Relaxed surfaces of Ta2B2Si (Pmmn)

Miller indices refer to the conventional cell with roughly a = 3.3 Å, b = 3.1 Å, c = 11.1 Å. A slab's termination, or an adsorbate's site, needn't be the most stable one. Unless it was free, the lattice is the bulk crystal's, which may come from another functional.

A (001) slab with CO added as an adsorbate (B16COSi8Ta16), relaxed in r2SCAN with the first 20 atoms held:
42
Lattice="0 6.5486 0 -6.3142 -3.2743 0 0 0 24.6963" pbc="T T F"
Si -5.525 -0.819 6.281
Si -2.368 -0.819 6.281
Si -5.525 2.456 6.281
Si -2.368 2.456 6.281
Ta -3.946 0.819 7.653
Ta -0.789 0.819 7.653
Ta -3.946 4.093 7.653
Ta -0.789 4.093 7.653
B -5.525 -0.819 8.445
B -2.368 -0.819 8.445
B -5.525 2.456 8.445
B -2.368 2.456 8.445
B -3.946 -0.819 9.45
B -3.946 2.456 9.45
B -0.789 2.456 9.45
B -0.789 5.73 9.45
Ta -5.525 -2.456 10.19
Ta -5.525 0.819 10.19
Ta -2.368 0.819 10.19
Ta -2.368 4.093 10.19
Ta -3.954 -0.814 12.002
Ta -3.954 2.451 12.002
Ta -0.779 2.456 12.013
Ta -0.78 5.73 12.013
B -5.527 0.818 12.732
B -2.371 0.819 12.746
B -2.366 4.093 12.748
B -5.514 -2.456 12.769
B -3.939 4.093 13.691
B -3.972 0.818 13.761
B -0.781 0.819 13.754
B -0.794 4.093 13.768
Ta -2.381 -0.797 14.517
Ta -2.381 2.435 14.517
Ta -5.526 -0.858 14.605
Ta -5.526 2.494 14.604
Si -3.651 4.092 15.948
Si -3.959 0.817 15.963
Si -0.976 0.819 15.988
Si -0.931 4.091 16
C -5.518 -2.457 16.242
O -4.571 4.09 17.35

A (001) slab with CO added as an adsorbate (B16COSi8Ta16), relaxed in r2SCAN with the first 20 atoms held:
42
Lattice="0 6.5486 0 -6.3142 -3.2743 0 0 0 24.6963" pbc="T T F"
Si -5.525 -0.819 6.281
Si -2.368 -0.819 6.281
Si -5.525 2.456 6.281
Si -2.368 2.456 6.281
Ta -3.946 0.819 7.653
Ta -0.789 0.819 7.653
Ta -3.946 4.093 7.653
Ta -0.789 4.093 7.653
B -5.525 -0.819 8.445
B -2.368 -0.819 8.445
B -5.525 2.456 8.445
B -2.368 2.456 8.445
B -3.946 -0.819 9.45
B -3.946 2.456 9.45
B -0.789 2.456 9.45
B -0.789 5.73 9.45
Ta -5.525 -2.456 10.19
Ta -5.525 0.819 10.19
Ta -2.368 0.819 10.19
Ta -2.368 4.093 10.19
Ta -3.946 -0.825 12.012
Ta -3.946 2.457 12.002
Ta -0.795 2.455 12.007
Ta -0.785 5.729 12.007
B -5.525 0.812 12.741
B -2.368 0.812 12.744
B -5.523 -2.451 12.765
B -2.37 4.097 12.767
B -3.947 0.835 13.68
B -0.8 0.82 13.758
B -3.946 4.075 13.766
B -0.78 4.095 13.756
Ta -5.547 2.445 14.542
Ta -2.346 2.445 14.548
Ta -5.525 -0.812 14.587
Ta -2.37 -0.81 14.593
Si -3.949 1.034 15.945
Si -0.79 4.094 15.95
Si -0.782 0.816 15.955
Si -3.951 3.883 16.063
C -3.949 -0.855 16.228
O -3.957 0.092 17.334

A (001) slab with CO added as an adsorbate (B16COSi8Ta16), relaxed in r2SCAN with the first 20 atoms held:
42
Lattice="0 6.5486 0 -6.3142 -3.2743 0 0 0 24.6963" pbc="T T F"
Si -5.525 -0.819 6.281
Si -2.368 -0.819 6.281
Si -5.525 2.456 6.281
Si -2.368 2.456 6.281
Ta -3.946 0.819 7.653
Ta -0.789 0.819 7.653
Ta -3.946 4.093 7.653
Ta -0.789 4.093 7.653
B -5.525 -0.819 8.445
B -2.368 -0.819 8.445
B -5.525 2.456 8.445
B -2.368 2.456 8.445
B -3.946 -0.819 9.45
B -3.946 2.456 9.45
B -0.789 2.456 9.45
B -0.789 5.73 9.45
Ta -5.525 -2.456 10.19
Ta -5.525 0.819 10.19
Ta -2.368 0.819 10.19
Ta -2.368 4.093 10.19
Ta -3.961 -0.819 12.012
Ta -3.952 2.456 12.01
Ta -0.775 2.456 12.012
Ta -0.784 5.73 12.01
B -2.368 0.818 12.725
B -2.368 4.093 12.725
B -5.525 -2.449 12.77
B -5.525 0.812 12.77
B -3.957 0.818 13.752
B -0.778 0.818 13.752
B -3.957 4.093 13.752
B -0.778 4.093 13.752
Ta -2.391 -0.819 14.483
Ta -2.345 2.455 14.482
Ta -5.525 2.455 14.573
Ta -5.525 -0.818 14.761
Si -0.87 0.75 15.913
Si -3.865 0.886 15.913
Si -3.866 4.024 15.913
Si -0.872 4.16 15.913
C -5.533 -0.82 16.895
O -5.533 -0.82 18.056
